Relaxed point defects in AgAsS (Pnma)

Each is one defect in a periodic cell, named by the atoms that it adds and removes. Nearby atoms may have rearranged, and its site needn't be the most stable one. Unless it was free, the lattice is the bulk crystal's, which may come from another functional.

One interstitial Co atom (Ag16As16CoS16, charge +3), loosely relaxed in r2SCAN:
49
Lattice="0 7.7264 -6.0476 0 -7.7264 -6.0476 -12.0294 0 0" pbc="T T T"
As -5.915 0.985 -11.277
S -1.957 1.099 -10.807
S -7.936 0.961 -10.361
As -11.858 0.865 -10.108
Ag -4.057 -2.856 -9.515
Ag -4.16 1.012 -9.405
Ag -7.918 -0.959 -8.693
Ag -7.963 2.872 -8.689
As -0.079 -4.834 -8.288
As -0.062 -0.927 -8.25
S -4.152 -4.803 -7.884
As -0.199 2.799 -7.898
S -4.117 -0.963 -7.82
S -4.091 2.924 -7.74
S -10.084 -0.879 -7.353
S -10.118 -4.863 -7.335
S -10.131 2.895 -7.313
As -6.133 -4.82 -6.894
As -6.123 -0.969 -6.872
As -6.133 2.909 -6.868
Ag -2.004 -4.852 -6.623
Ag -1.998 -0.936 -6.494
Ag -1.957 6.806 -6.507
Ag -2.082 2.904 -6.177
Ag -9.936 -6.878 -5.826
Ag -9.907 -2.858 -5.827
Ag -10.018 0.973 -5.647
Ag -10.043 4.788 -5.639
As -5.898 -2.894 -5.222
As -5.918 0.985 -5.219
As -5.93 4.846 -5.214
S -1.96 -3.039 -4.796
S -1.885 4.976 -4.774
S -1.907 0.846 -4.745
S -7.919 -2.925 -4.303
S -7.917 0.959 -4.267
S -7.933 4.828 -4.268
As -11.859 -2.784 -4.118
Co -0.85 -4.804 -3.91
As -11.901 0.942 -3.867
As -11.901 4.857 -3.847
Ag -4.122 -2.878 -3.358
Ag -4.087 0.962 -3.445
Ag -7.938 -0.999 -2.656
Ag -7.977 2.896 -2.628
As -0.068 -1.012 -2.261
S -4.111 -0.925 -1.753
S -10.1 -1.094 -1.325
As -6.127 -0.955 -0.828

One interstitial Co atom (Ag16As16CoS16, charge +1, atomic moments summing to 1.8 μB), loosely relaxed in r2SCAN:
49
Lattice="0 7.7264 -6.0476 0 -7.7264 -6.0476 -12.0294 0 0" pbc="T T T"
As -5.919 0.974 -11.287
S -1.955 1.004 -10.878
S -7.928 0.966 -10.354
As -11.892 0.794 -10.009
Ag -4.073 -2.885 -9.511
Ag -4.107 0.987 -9.472
Ag -7.94 -0.955 -8.676
Ag -7.936 2.892 -8.681
As -0.084 -4.83 -8.276
As -0.09 -1.006 -8.231
As -0.097 2.855 -7.964
S -4.167 -4.829 -7.871
S -4.139 -0.964 -7.837
S -4.072 2.895 -7.768
S -10.094 -0.883 -7.353
S -10.114 -4.831 -7.314
S -10.038 2.894 -7.304
As -6.152 -4.826 -6.886
As -6.135 -0.966 -6.871
As -6.109 2.895 -6.875
Ag -2.012 -4.835 -6.646
Ag -2.005 -0.862 -6.544
Ag -1.999 6.696 -6.531
Ag -2.03 2.899 -6.263
Ag -9.995 -6.839 -5.737
Ag -9.985 -2.821 -5.739
Ag -10.031 0.986 -5.61
Ag -10.038 4.8 -5.615
As -5.91 -2.906 -5.235
As -5.909 0.966 -5.229
As -5.909 4.829 -5.231
S -1.957 -2.924 -4.859
S -1.9 0.884 -4.727
S -1.898 4.915 -4.737
S -7.922 -2.906 -4.305
S -7.905 0.965 -4.272
S -7.908 4.834 -4.28
Co -0.862 -4.806 -4.03
As -11.897 -2.697 -3.983
As -11.883 0.965 -3.848
As -11.884 4.829 -3.85
Ag -4.079 0.945 -3.456
Ag -4.085 -2.921 -3.421
Ag -7.947 -0.98 -2.632
Ag -7.989 2.907 -2.62
As -0.092 -0.929 -2.184
S -4.137 -0.97 -1.783
S -10.095 -1.049 -1.304
As -6.138 -0.97 -0.826

One interstitial Co atom (Ag16As16CoS16, charge -1), loosely relaxed in r2SCAN:
49
Lattice="0 7.7264 -6.0476 0 -7.7264 -6.0476 -12.0294 0 0" pbc="T T T"
As -5.879 0.967 -11.273
S -1.921 0.92 -11.029
S -7.915 0.979 -10.394
As -11.872 0.971 -10.103
As -11.88 -2.781 -9.851
Ag -4.112 -2.875 -9.46
Ag -3.929 1.048 -9.512
Ag -7.958 -0.893 -8.666
Ag -8.057 2.88 -8.654
As -0.075 -4.756 -8.296
As -0.102 -0.816 -8.291
S -4.126 -4.856 -7.868
As -0.224 3.401 -7.932
S -4.109 -0.926 -7.821
S -4.093 2.873 -7.724
S -10.107 -0.83 -7.364
S -10.106 -4.837 -7.313
S -10.138 2.835 -7.287
As -6.12 -4.856 -6.898
As -6.115 -0.961 -6.879
As -6.15 2.869 -6.878
Ag -1.944 -4.788 -6.611
Ag -1.953 6.553 -6.614
Ag -1.943 -0.904 -6.526
Ag -2.069 2.954 -6.193
Ag -10.007 -6.926 -5.787
Ag -9.919 -2.789 -5.794
Ag -10.045 4.726 -5.588
Ag -10.132 0.992 -5.549
As -5.88 -2.925 -5.245
As -5.912 0.957 -5.211
As -5.914 4.815 -5.225
S -1.961 -2.98 -4.812
S -1.876 0.903 -4.743
S -1.914 4.966 -4.64
S -7.889 -2.924 -4.31
S -7.923 0.942 -4.282
S -7.901 4.851 -4.246
As -11.782 -2.971 -4.018
Co -1.011 -4.866 -3.903
As -11.896 0.978 -3.747
Ag -4.034 0.913 -3.463
Ag -4.056 -3.016 -3.429
Ag -7.98 -0.993 -2.623
Ag -7.99 2.886 -2.621
As -0.113 -1.122 -2.312
S -4.141 -1.019 -1.803
S -10.132 -1.135 -1.345
As -6.133 -0.98 -0.83

One interstitial Co atom (Ag16As16CoS16, atomic moments summing to 0.9 μB), loosely relaxed in r2SCAN:
49
Lattice="0 7.7264 -6.0476 0 -7.7264 -6.0476 -12.0294 0 0" pbc="T T T"
As -5.882 0.968 -11.28
S -1.932 0.972 -10.943
S -7.906 0.973 -10.379
As -11.854 0.918 -10.097
Ag -4.105 -2.879 -9.481
Ag -4.013 0.984 -9.48
Ag -7.951 -0.92 -8.672
Ag -8.004 2.883 -8.675
As -0.08 -4.797 -8.296
As -0.096 -0.884 -8.291
S -4.135 -4.841 -7.866
As -0.212 3.215 -7.89
S -4.115 -0.958 -7.808
S -4.097 2.889 -7.76
S -10.102 -0.861 -7.371
S -10.114 -4.846 -7.321
S -10.104 2.886 -7.297
As -6.129 -4.845 -6.896
As -6.127 -0.963 -6.877
As -6.139 2.883 -6.884
Ag -1.968 -4.815 -6.622
Ag -1.949 6.614 -6.584
Ag -1.947 -0.928 -6.537
Ag -2.129 2.93 -6.174
Ag -9.972 -6.906 -5.774
Ag -9.953 -2.812 -5.782
Ag -10.075 0.993 -5.608
Ag -10.033 4.785 -5.6
As -5.897 -2.914 -5.245
As -5.911 0.965 -5.224
As -5.91 4.822 -5.232
S -1.943 -3.007 -4.778
S -1.89 0.864 -4.75
S -1.916 4.963 -4.676
S -7.908 -2.916 -4.317
S -7.917 0.961 -4.286
S -7.9 4.845 -4.263
As -11.824 -2.887 -3.996
Co -0.997 -4.889 -3.859
As -11.886 0.97 -3.827
As -11.884 4.897 -3.833
Ag -4.054 0.936 -3.466
Ag -4.096 -2.928 -3.418
Ag -7.948 -0.979 -2.642
Ag -7.988 2.896 -2.617
As -0.093 -1.015 -2.273
S -4.124 -0.978 -1.782
S -10.101 -1.092 -1.353
As -6.13 -0.971 -0.833

One interstitial Co atom (Ag16As16CoS16, charge +2, atomic moments summing to 1.1 μB), loosely relaxed in r2SCAN:
49
Lattice="0 7.7264 -6.0476 0 -7.7264 -6.0476 -12.0294 0 0" pbc="T T T"
As -5.923 0.98 -11.287
S -1.95 1.05 -10.837
S -7.93 0.967 -10.345
As -11.875 0.778 -10.055
Ag -4.066 -2.874 -9.52
Ag -4.142 0.972 -9.446
Ag -7.92 -0.968 -8.688
Ag -7.938 2.898 -8.691
As -0.089 -4.837 -8.286
As -0.086 -0.988 -8.234
S -4.175 -4.819 -7.883
As -0.107 2.801 -7.89
S -4.12 -0.98 -7.829
S -4.074 2.902 -7.779
S -10.083 -0.867 -7.379
S -10.13 -4.83 -7.313
S -10.06 2.912 -7.284
As -6.153 -4.819 -6.887
As -6.124 -0.964 -6.875
As -6.107 2.905 -6.881
Ag -2.031 -4.873 -6.664
Ag -2.005 -0.895 -6.525
Ag -2.002 6.726 -6.52
Ag -2.072 2.868 -6.21
Ag -9.959 -6.857 -5.776
Ag -9.964 -2.806 -5.772
Ag -10.022 0.974 -5.63
Ag -10.021 4.849 -5.615
As -5.919 -2.9 -5.235
As -5.914 0.973 -5.239
As -5.91 4.832 -5.236
S -1.971 -2.996 -4.831
S -1.889 4.926 -4.757
S -1.904 0.839 -4.713
S -7.929 -2.895 -4.299
S -7.91 0.977 -4.281
S -7.902 4.822 -4.272
Co -0.829 -4.807 -3.963
As -11.906 -2.68 -4.043
As -11.883 0.956 -3.849
As -11.887 4.835 -3.848
Ag -4.094 0.96 -3.458
Ag -4.111 -2.889 -3.398
Ag -7.92 -0.961 -2.648
Ag -7.996 2.897 -2.615
As -0.092 -0.948 -2.194
S -4.129 -0.944 -1.777
S -10.087 -1.063 -1.336
As -6.132 -0.958 -0.826
